Relaxed structures from a DFT study of AlH(Me-amd) adsorbed on Ir(111)

They can include metastable forms and reference structures, such as a clean host or a free molecule. Learned potentials proposed many of the starting structures, and made any amorphous part.

A slab (AlC4H10Ir96N2), relaxed in rev-vdW-DF2 with the first 64 atoms held:
113
Lattice="10.9144 0 0 -5.4572 9.4522 0 0 0 30" pbc="T T F"
Ir 1.364 0.788 6
Ir 4.093 0.788 6
Ir 6.822 0.788 6
Ir 9.55 0.788 6
Ir 0 3.151 6
Ir 2.729 3.151 6
Ir 5.457 3.151 6
Ir 8.186 3.151 6
Ir -1.364 5.514 6
Ir 1.364 5.514 6
Ir 4.093 5.514 6
Ir 6.822 5.514 6
Ir -2.729 7.877 6
Ir 0 7.877 6
Ir 2.729 7.877 6
Ir 5.457 7.877 6
Ir 0 0 8.228
Ir 2.729 0 8.228
Ir 5.457 0 8.228
Ir 8.186 0 8.228
Ir -1.364 2.363 8.228
Ir 1.364 2.363 8.228
Ir 4.093 2.363 8.228
Ir 6.822 2.363 8.228
Ir -2.729 4.726 8.228
Ir 0 4.726 8.228
Ir 2.729 4.726 8.228
Ir 5.457 4.726 8.228
Ir -4.093 7.089 8.228
Ir -1.364 7.089 8.228
Ir 1.364 7.089 8.228
Ir 4.093 7.089 8.228
Ir 0 1.575 10.456
Ir 2.729 1.575 10.456
Ir 5.457 1.575 10.456
Ir 8.186 1.575 10.456
Ir -1.364 3.938 10.456
Ir 1.364 3.938 10.456
Ir 4.093 3.938 10.456
Ir 6.822 3.938 10.456
Ir -2.729 6.301 10.456
Ir 0 6.301 10.456
Ir 2.729 6.301 10.456
Ir 5.457 6.301 10.456
Ir -4.093 8.665 10.456
Ir -1.364 8.665 10.456
Ir 1.364 8.665 10.456
Ir 4.093 8.665 10.456
Ir 1.364 0.788 12.684
Ir 4.093 0.788 12.684
Ir 6.822 0.788 12.684
Ir 9.55 0.788 12.684
Ir 0 3.151 12.684
Ir 2.729 3.151 12.684
Ir 5.457 3.151 12.684
Ir 8.186 3.151 12.684
Ir -1.364 5.514 12.684
Ir 1.364 5.514 12.684
Ir 4.093 5.514 12.684
Ir 6.822 5.514 12.684
Ir -2.729 7.877 12.684
Ir 0 7.877 12.684
Ir 2.729 7.877 12.684
Ir 5.457 7.877 12.684
Ir 0.012 0.004 14.894
Ir 2.739 -0.001 14.936
Ir 5.454 0.006 14.913
Ir 8.191 0.002 14.897
Ir 1.383 2.347 14.924
Ir 4.1 2.347 14.913
Ir 6.812 2.349 14.909
Ir 9.553 2.355 14.907
Ir -2.728 4.725 14.902
Ir -0.001 4.721 14.889
Ir 2.735 4.719 14.893
Ir 5.468 4.721 14.9
Ir -4.077 7.094 14.895
Ir -1.363 7.106 14.922
Ir 1.367 7.091 14.896
Ir 4.105 7.09 14.894
Ir -0.018 1.571 17.085
Ir 2.733 1.631 17.147
Ir 8.188 1.568 17.084
Ir -1.358 3.931 17.079
Ir 6.826 3.928 17.083
Ir 1.36 3.951 17.067
Ir 4.115 3.975 17.065
Ir -2.728 6.27 17.087
Ir 0.019 6.268 17.068
Ir 2.743 6.295 17.073
Ir 5.475 6.301 17.081
Ir -4.114 8.643 17.148
Ir -1.297 8.622 17.144
Ir 1.425 8.648 17.066
Ir 4.114 8.657 17.08
Ir 5.453 1.559 17.247
C 4.615 1.073 19.184
N 3.206 1.568 19.201
N -1.107 9.054 19.2
Al -3.063 9.23 19.328
H 0.834 8.284 19.646
H 3.493 3.635 19.659
H 1.84 3 19.874
H -0.53 7.158 19.866
C 2.906 2.757 19.995
C -0.218 8.205 19.988
H 6.499 1.144 20.23
H 5.61 2.673 20.23
C 5.497 1.585 20.305
H -3.692 8.858 20.747
H 3.113 2.569 21.062
H -0.273 8.476 21.055
H 5.069 1.337 21.294

A slab (AlC4H10Ir96N2), relaxed in rev-vdW-DF2 with the first 64 atoms held:
113
Lattice="10.9144 0 0 -5.4572 9.4522 0 0 0 30" pbc="T T F"
Ir 1.364 0.788 6
Ir 4.093 0.788 6
Ir 6.822 0.788 6
Ir 9.55 0.788 6
Ir 0 3.151 6
Ir 2.729 3.151 6
Ir 5.457 3.151 6
Ir 8.186 3.151 6
Ir -1.364 5.514 6
Ir 1.364 5.514 6
Ir 4.093 5.514 6
Ir 6.822 5.514 6
Ir -2.729 7.877 6
Ir 0 7.877 6
Ir 2.729 7.877 6
Ir 5.457 7.877 6
Ir 0 0 8.228
Ir 2.729 0 8.228
Ir 5.457 0 8.228
Ir 8.186 0 8.228
Ir -1.364 2.363 8.228
Ir 1.364 2.363 8.228
Ir 4.093 2.363 8.228
Ir 6.822 2.363 8.228
Ir -2.729 4.726 8.228
Ir 0 4.726 8.228
Ir 2.729 4.726 8.228
Ir 5.457 4.726 8.228
Ir -4.093 7.089 8.228
Ir -1.364 7.089 8.228
Ir 1.364 7.089 8.228
Ir 4.093 7.089 8.228
Ir 0 1.575 10.456
Ir 2.729 1.575 10.456
Ir 5.457 1.575 10.456
Ir 8.186 1.575 10.456
Ir -1.364 3.938 10.456
Ir 1.364 3.938 10.456
Ir 4.093 3.938 10.456
Ir 6.822 3.938 10.456
Ir -2.729 6.301 10.456
Ir 0 6.301 10.456
Ir 2.729 6.301 10.456
Ir 5.457 6.301 10.456
Ir -4.093 8.665 10.456
Ir -1.364 8.665 10.456
Ir 1.364 8.665 10.456
Ir 4.093 8.665 10.456
Ir 1.364 0.788 12.684
Ir 4.093 0.788 12.684
Ir 6.822 0.788 12.684
Ir 9.55 0.788 12.684
Ir 0 3.151 12.684
Ir 2.729 3.151 12.684
Ir 5.457 3.151 12.684
Ir 8.186 3.151 12.684
Ir -1.364 5.514 12.684
Ir 1.364 5.514 12.684
Ir 4.093 5.514 12.684
Ir 6.822 5.514 12.684
Ir -2.729 7.877 12.684
Ir 0 7.877 12.684
Ir 2.729 7.877 12.684
Ir 5.457 7.877 12.684
Ir 5.457 -0.001 14.889
Ir 1.368 2.348 14.899
Ir 4.098 2.348 14.894
Ir -1.357 2.357 14.907
Ir 6.821 2.358 14.904
Ir -2.726 4.731 14.905
Ir 0.005 4.724 14.904
Ir 2.731 4.719 14.898
Ir 5.461 4.726 14.905
Ir -4.082 7.101 14.921
Ir -1.37 7.093 14.897
Ir 1.366 7.085 14.898
Ir 4.102 7.088 14.897
Ir -5.44 9.446 14.919
Ir -2.728 9.445 14.931
Ir 2.735 9.447 14.907
Ir -0.008 1.589 17.084
Ir 2.741 1.617 17.109
Ir 5.48 1.573 17.084
Ir 8.192 1.569 17.086
Ir -1.354 3.932 17.086
Ir 1.376 3.933 17.084
Ir 4.1 3.928 17.084
Ir 6.833 3.928 17.084
Ir -2.707 6.268 17.084
Ir 0.013 6.291 17.086
Ir 2.737 6.288 17.079
Ir 5.452 6.269 17.078
Ir -1.299 8.633 17.109
Ir 1.373 8.654 17.082
Ir 4.072 8.652 17.079
Ir -4.137 8.63 17.232
H -4.439 8.453 18.823
Al -2.671 9.441 19.092
H -0.968 6.791 20.217
H 1.448 2.806 20.289
N -1.934 8.573 20.642
N 2.461 1.04 20.667
C 1.996 2.332 21.115
C -1.069 7.493 21.056
H -0.055 7.844 21.319
C 3.193 0.182 21.39
H 2.826 3.005 21.393
H -1.484 6.939 21.916
H 1.309 2.248 21.975
C 3.626 0.4 22.802
H 4.599 0.918 22.807
H 2.908 1.028 23.345
H -1.706 8.898 23.328

A slab (AlC4H10Ir96N2), relaxed in rev-vdW-DF2 with the first 64 atoms held:
113
Lattice="10.9144 0 0 -5.4572 9.4522 0 0 0 30" pbc="T T F"
Ir 1.364 0.788 6
Ir 4.093 0.788 6
Ir 6.822 0.788 6
Ir 9.55 0.788 6
Ir 0 3.151 6
Ir 2.729 3.151 6
Ir 5.457 3.151 6
Ir 8.186 3.151 6
Ir -1.364 5.514 6
Ir 1.364 5.514 6
Ir 4.093 5.514 6
Ir 6.822 5.514 6
Ir -2.729 7.877 6
Ir 0 7.877 6
Ir 2.729 7.877 6
Ir 5.457 7.877 6
Ir 0 0 8.228
Ir 2.729 0 8.228
Ir 5.457 0 8.228
Ir 8.186 0 8.228
Ir -1.364 2.363 8.228
Ir 1.364 2.363 8.228
Ir 4.093 2.363 8.228
Ir 6.822 2.363 8.228
Ir -2.729 4.726 8.228
Ir 0 4.726 8.228
Ir 2.729 4.726 8.228
Ir 5.457 4.726 8.228
Ir -4.093 7.089 8.228
Ir -1.364 7.089 8.228
Ir 1.364 7.089 8.228
Ir 4.093 7.089 8.228
Ir 0 1.575 10.456
Ir 2.729 1.575 10.456
Ir 5.457 1.575 10.456
Ir 8.186 1.575 10.456
Ir -1.364 3.938 10.456
Ir 1.364 3.938 10.456
Ir 4.093 3.938 10.456
Ir 6.822 3.938 10.456
Ir -2.729 6.301 10.456
Ir 0 6.301 10.456
Ir 2.729 6.301 10.456
Ir 5.457 6.301 10.456
Ir -4.093 8.665 10.456
Ir -1.364 8.665 10.456
Ir 1.364 8.665 10.456
Ir 4.093 8.665 10.456
Ir 1.364 0.788 12.684
Ir 4.093 0.788 12.684
Ir 6.822 0.788 12.684
Ir 9.55 0.788 12.684
Ir 0 3.151 12.684
Ir 2.729 3.151 12.684
Ir 5.457 3.151 12.684
Ir 8.186 3.151 12.684
Ir -1.364 5.514 12.684
Ir 1.364 5.514 12.684
Ir 4.093 5.514 12.684
Ir 6.822 5.514 12.684
Ir -2.729 7.877 12.684
Ir 0 7.877 12.684
Ir 2.729 7.877 12.684
Ir 5.457 7.877 12.684
Ir 0.014 0.004 14.898
Ir 2.729 0.001 14.887
Ir 5.458 0.002 14.892
Ir 8.194 0.001 14.895
Ir -1.356 2.367 14.887
Ir 1.375 2.361 14.942
Ir 4.091 2.382 14.918
Ir 6.82 2.36 14.904
Ir -2.725 4.723 14.898
Ir 0.026 4.708 14.932
Ir 2.73 4.716 14.925
Ir 5.438 4.712 14.931
Ir -4.09 7.091 14.898
Ir -1.36 7.086 14.897
Ir 1.369 7.083 14.89
Ir 4.1 7.087 14.897
Ir 2.801 1.512 17.108
Ir 5.484 1.55 17.078
Ir -0.041 1.55 17.133
Ir 8.197 1.567 17.081
Ir -1.379 3.934 17.07
Ir 6.847 3.932 17.071
Ir -2.719 6.295 17.079
Ir 0.007 6.319 17.074
Ir 2.736 6.343 17.067
Ir 5.473 6.316 17.074
Ir -4.081 8.643 17.089
Ir -1.346 8.646 17.079
Ir 1.377 8.662 17.075
Ir 4.102 8.661 17.083
Ir 4.108 3.935 17.202
Ir 1.37 3.966 17.179
Al 1.422 1.857 19.113
N 1.56 3.91 19.337
N 3.912 4.048 19.275
H 5.918 3.509 19.507
H -0.526 3.914 19.582
C 2.781 4.245 19.917
C 5.168 4.114 20.035
H 0.237 5.463 19.989
C 0.353 4.368 20.063
H 5.545 5.15 20.079
H 1.383 1.368 20.634
H 5.049 3.704 21.048
H 0.373 4.052 21.117
C 2.766 4.805 21.313
H 2.027 5.616 21.372
H 3.736 5.22 21.594
H 2.477 4.039 22.051

A slab (AlC4H10Ir96N2), relaxed in rev-vdW-DF2 with the first 64 atoms held:
113
Lattice="10.9144 0 0 -5.4572 9.4522 0 0 0 30" pbc="T T F"
Ir 1.364 0.788 6
Ir 4.093 0.788 6
Ir 6.822 0.788 6
Ir 9.55 0.788 6
Ir 0 3.151 6
Ir 2.729 3.151 6
Ir 5.457 3.151 6
Ir 8.186 3.151 6
Ir -1.364 5.514 6
Ir 1.364 5.514 6
Ir 4.093 5.514 6
Ir 6.822 5.514 6
Ir -2.729 7.877 6
Ir 0 7.877 6
Ir 2.729 7.877 6
Ir 5.457 7.877 6
Ir 0 0 8.228
Ir 2.729 0 8.228
Ir 5.457 0 8.228
Ir 8.186 0 8.228
Ir -1.364 2.363 8.228
Ir 1.364 2.363 8.228
Ir 4.093 2.363 8.228
Ir 6.822 2.363 8.228
Ir -2.729 4.726 8.228
Ir 0 4.726 8.228
Ir 2.729 4.726 8.228
Ir 5.457 4.726 8.228
Ir -4.093 7.089 8.228
Ir -1.364 7.089 8.228
Ir 1.364 7.089 8.228
Ir 4.093 7.089 8.228
Ir 0 1.575 10.456
Ir 2.729 1.575 10.456
Ir 5.457 1.575 10.456
Ir 8.186 1.575 10.456
Ir -1.364 3.938 10.456
Ir 1.364 3.938 10.456
Ir 4.093 3.938 10.456
Ir 6.822 3.938 10.456
Ir -2.729 6.301 10.456
Ir 0 6.301 10.456
Ir 2.729 6.301 10.456
Ir 5.457 6.301 10.456
Ir -4.093 8.665 10.456
Ir -1.364 8.665 10.456
Ir 1.364 8.665 10.456
Ir 4.093 8.665 10.456
Ir 1.364 0.788 12.684
Ir 4.093 0.788 12.684
Ir 6.822 0.788 12.684
Ir 9.55 0.788 12.684
Ir 0 3.151 12.684
Ir 2.729 3.151 12.684
Ir 5.457 3.151 12.684
Ir 8.186 3.151 12.684
Ir -1.364 5.514 12.684
Ir 1.364 5.514 12.684
Ir 4.093 5.514 12.684
Ir 6.822 5.514 12.684
Ir -2.729 7.877 12.684
Ir 0 7.877 12.684
Ir 2.729 7.877 12.684
Ir 5.457 7.877 12.684
Ir 2.73 0.002 14.903
Ir 8.195 0.006 14.903
Ir -1.353 2.374 14.927
Ir 1.36 2.365 14.908
Ir 4.092 2.361 14.903
Ir 6.836 2.363 14.902
Ir -2.72 4.721 14.908
Ir -0.003 4.711 14.927
Ir 2.734 4.725 14.881
Ir 5.463 4.723 14.908
Ir -4.088 7.085 14.908
Ir -1.358 7.077 14.902
Ir 1.364 7.078 14.903
Ir 4.094 7.088 14.903
Ir -5.454 9.448 14.881
Ir 0.004 9.45 14.899
Ir 0.026 1.533 17.107
Ir 2.752 1.561 17.094
Ir 5.468 1.567 17.081
Ir 8.175 1.552 17.085
Ir 1.414 3.937 17.107
Ir 4.1 3.935 17.081
Ir 6.804 3.932 17.08
Ir -2.732 6.32 17.08
Ir 0.015 6.322 17.085
Ir 2.739 6.294 17.081
Ir 5.459 6.301 17.086
Ir -4.086 8.66 17.081
Ir -1.352 8.66 17.081
Ir 1.376 8.658 17.086
Ir 4.105 8.659 17.081
Ir -1.399 3.958 17.249
H -1.718 4.142 18.836
Al 0.041 3.128 19.115
H 9.652 0.27 20.259
H 1.806 5.723 20.255
N -0.241 2.027 20.661
N 0.841 3.936 20.663
C 10.25 0.708 21.07
C 1.751 4.984 21.066
H 2.774 4.609 21.241
H 0.188 0.032 21.257
C 0.547 2.841 21.376
H 9.622 0.741 21.978
H 1.404 5.503 21.977
H 1.936 1.857 22.653
C 1.069 2.532 22.741
H 0.308 2.015 23.34
H 1.393 3.44 23.261

A slab (AlC4H10Ir96N2), relaxed in rev-vdW-DF2 with the first 64 atoms held:
113
Lattice="10.9144 0 0 -5.4572 9.4522 0 0 0 30" pbc="T T F"
Ir 1.364 0.788 6
Ir 4.093 0.788 6
Ir 6.822 0.788 6
Ir 9.55 0.788 6
Ir 0 3.151 6
Ir 2.729 3.151 6
Ir 5.457 3.151 6
Ir 8.186 3.151 6
Ir -1.364 5.514 6
Ir 1.364 5.514 6
Ir 4.093 5.514 6
Ir 6.822 5.514 6
Ir -2.729 7.877 6
Ir 0 7.877 6
Ir 2.729 7.877 6
Ir 5.457 7.877 6
Ir 0 0 8.228
Ir 2.729 0 8.228
Ir 5.457 0 8.228
Ir 8.186 0 8.228
Ir -1.364 2.363 8.228
Ir 1.364 2.363 8.228
Ir 4.093 2.363 8.228
Ir 6.822 2.363 8.228
Ir -2.729 4.726 8.228
Ir 0 4.726 8.228
Ir 2.729 4.726 8.228
Ir 5.457 4.726 8.228
Ir -4.093 7.089 8.228
Ir -1.364 7.089 8.228
Ir 1.364 7.089 8.228
Ir 4.093 7.089 8.228
Ir 0 1.575 10.456
Ir 2.729 1.575 10.456
Ir 5.457 1.575 10.456
Ir 8.186 1.575 10.456
Ir -1.364 3.938 10.456
Ir 1.364 3.938 10.456
Ir 4.093 3.938 10.456
Ir 6.822 3.938 10.456
Ir -2.729 6.301 10.456
Ir 0 6.301 10.456
Ir 2.729 6.301 10.456
Ir 5.457 6.301 10.456
Ir -4.093 8.665 10.456
Ir -1.364 8.665 10.456
Ir 1.364 8.665 10.456
Ir 4.093 8.665 10.456
Ir 1.364 0.788 12.684
Ir 4.093 0.788 12.684
Ir 6.822 0.788 12.684
Ir 9.55 0.788 12.684
Ir 0 3.151 12.684
Ir 2.729 3.151 12.684
Ir 5.457 3.151 12.684
Ir 8.186 3.151 12.684
Ir -1.364 5.514 12.684
Ir 1.364 5.514 12.684
Ir 4.093 5.514 12.684
Ir 6.822 5.514 12.684
Ir -2.729 7.877 12.684
Ir 0 7.877 12.684
Ir 2.729 7.877 12.684
Ir 5.457 7.877 12.684
Ir 0.003 0.002 14.892
Ir 2.741 -0.001 14.893
Ir 5.478 0.013 14.909
Ir 8.187 0.007 14.903
Ir 1.364 2.359 14.901
Ir 4.112 2.361 14.905
Ir 6.833 2.361 14.925
Ir -2.703 4.706 14.916
Ir -0.014 4.71 14.927
Ir 2.73 4.718 14.901
Ir 5.451 4.72 14.871
Ir -4.084 7.085 14.893
Ir -1.357 7.087 14.898
Ir 1.369 7.092 14.902
Ir 4.098 7.091 14.892
Ir -1.368 2.375 14.956
Ir 0.071 1.551 17.077
Ir 2.752 1.561 17.082
Ir 1.392 3.925 17.069
Ir 4.092 3.947 17.078
Ir 6.808 4.048 17.051
Ir -2.71 6.319 17.081
Ir 0.007 6.314 17.072
Ir 2.741 6.291 17.076
Ir 5.467 6.302 17.073
Ir 1.373 8.624 17.083
Ir 4.127 8.613 17.071
Ir -4.069 8.655 17.075
Ir -1.349 8.661 17.081
Ir 5.423 1.547 17.172
Ir 8.294 1.488 17.17
Ir -1.369 3.937 17.309
H 8.576 1.291 18.767
Al 6.915 2.47 18.89
H 0.788 3.727 19.36
N -1.285 4.049 19.457
H 0.35 5.402 19.773
C 0.073 4.345 19.935
N 7.472 3.527 20.307
C -2.235 4.138 20.392
H 5.521 3.25 21.028
H 0.205 4.076 20.995
H 6.102 4.912 21.197
C 6.409 3.855 21.267
H -1.173 5.693 21.469
C -1.987 4.981 21.624
H -2.891 5.557 21.857
H 6.698 3.629 22.305
H -1.755 4.363 22.507

A slab (AlC4H10Ir96N2), relaxed in rev-vdW-DF2 with the first 64 atoms held:
113
Lattice="10.9144 0 0 -5.4572 9.4522 0 0 0 30" pbc="T T F"
Ir 1.364 0.788 6
Ir 4.093 0.788 6
Ir 6.822 0.788 6
Ir 9.55 0.788 6
Ir 0 3.151 6
Ir 2.729 3.151 6
Ir 5.457 3.151 6
Ir 8.186 3.151 6
Ir -1.364 5.514 6
Ir 1.364 5.514 6
Ir 4.093 5.514 6
Ir 6.822 5.514 6
Ir -2.729 7.877 6
Ir 0 7.877 6
Ir 2.729 7.877 6
Ir 5.457 7.877 6
Ir 0 0 8.228
Ir 2.729 0 8.228
Ir 5.457 0 8.228
Ir 8.186 0 8.228
Ir -1.364 2.363 8.228
Ir 1.364 2.363 8.228
Ir 4.093 2.363 8.228
Ir 6.822 2.363 8.228
Ir -2.729 4.726 8.228
Ir 0 4.726 8.228
Ir 2.729 4.726 8.228
Ir 5.457 4.726 8.228
Ir -4.093 7.089 8.228
Ir -1.364 7.089 8.228
Ir 1.364 7.089 8.228
Ir 4.093 7.089 8.228
Ir 0 1.575 10.456
Ir 2.729 1.575 10.456
Ir 5.457 1.575 10.456
Ir 8.186 1.575 10.456
Ir -1.364 3.938 10.456
Ir 1.364 3.938 10.456
Ir 4.093 3.938 10.456
Ir 6.822 3.938 10.456
Ir -2.729 6.301 10.456
Ir 0 6.301 10.456
Ir 2.729 6.301 10.456
Ir 5.457 6.301 10.456
Ir -4.093 8.665 10.456
Ir -1.364 8.665 10.456
Ir 1.364 8.665 10.456
Ir 4.093 8.665 10.456
Ir 1.364 0.788 12.684
Ir 4.093 0.788 12.684
Ir 6.822 0.788 12.684
Ir 9.55 0.788 12.684
Ir 0 3.151 12.684
Ir 2.729 3.151 12.684
Ir 5.457 3.151 12.684
Ir 8.186 3.151 12.684
Ir -1.364 5.514 12.684
Ir 1.364 5.514 12.684
Ir 4.093 5.514 12.684
Ir 6.822 5.514 12.684
Ir -2.729 7.877 12.684
Ir 0 7.877 12.684
Ir 2.729 7.877 12.684
Ir 5.457 7.877 12.684
Ir 5.457 -0.001 14.89
Ir 1.367 2.348 14.898
Ir 4.099 2.349 14.893
Ir -1.357 2.357 14.907
Ir 6.821 2.358 14.904
Ir -2.726 4.731 14.905
Ir 0.004 4.724 14.903
Ir 2.731 4.72 14.898
Ir 5.462 4.727 14.905
Ir -4.082 7.102 14.922
Ir -1.37 7.093 14.897
Ir 1.366 7.086 14.898
Ir 4.102 7.088 14.897
Ir -5.44 9.446 14.919
Ir -2.728 9.445 14.931
Ir 2.735 9.448 14.908
Ir -0.008 1.59 17.084
Ir 2.741 1.62 17.104
Ir 5.48 1.574 17.083
Ir 8.192 1.57 17.086
Ir -1.354 3.932 17.086
Ir 1.376 3.934 17.083
Ir 4.101 3.929 17.084
Ir 6.833 3.929 17.084
Ir -2.707 6.269 17.084
Ir 0.012 6.292 17.086
Ir 2.737 6.289 17.08
Ir 5.452 6.27 17.078
Ir -1.299 8.633 17.11
Ir 1.373 8.655 17.082
Ir 4.073 8.653 17.08
Ir -4.136 8.631 17.236
H -4.432 8.456 18.829
Al 2.785 0.008 19.09
H 1.464 2.86 20.222
H -0.91 6.866 20.257
N 2.489 1.109 20.638
N -1.893 8.648 20.648
C 2.051 2.425 21.043
C -0.99 7.603 21.069
H 2.895 3.107 21.244
H 0.027 7.982 21.274
C 3.262 0.288 21.362
H 1.406 2.387 21.938
H -1.357 7.08 21.969
C 3.766 0.567 22.739
H 4.789 0.975 22.676
H 3.137 1.303 23.254
H -1.643 9.097 23.331
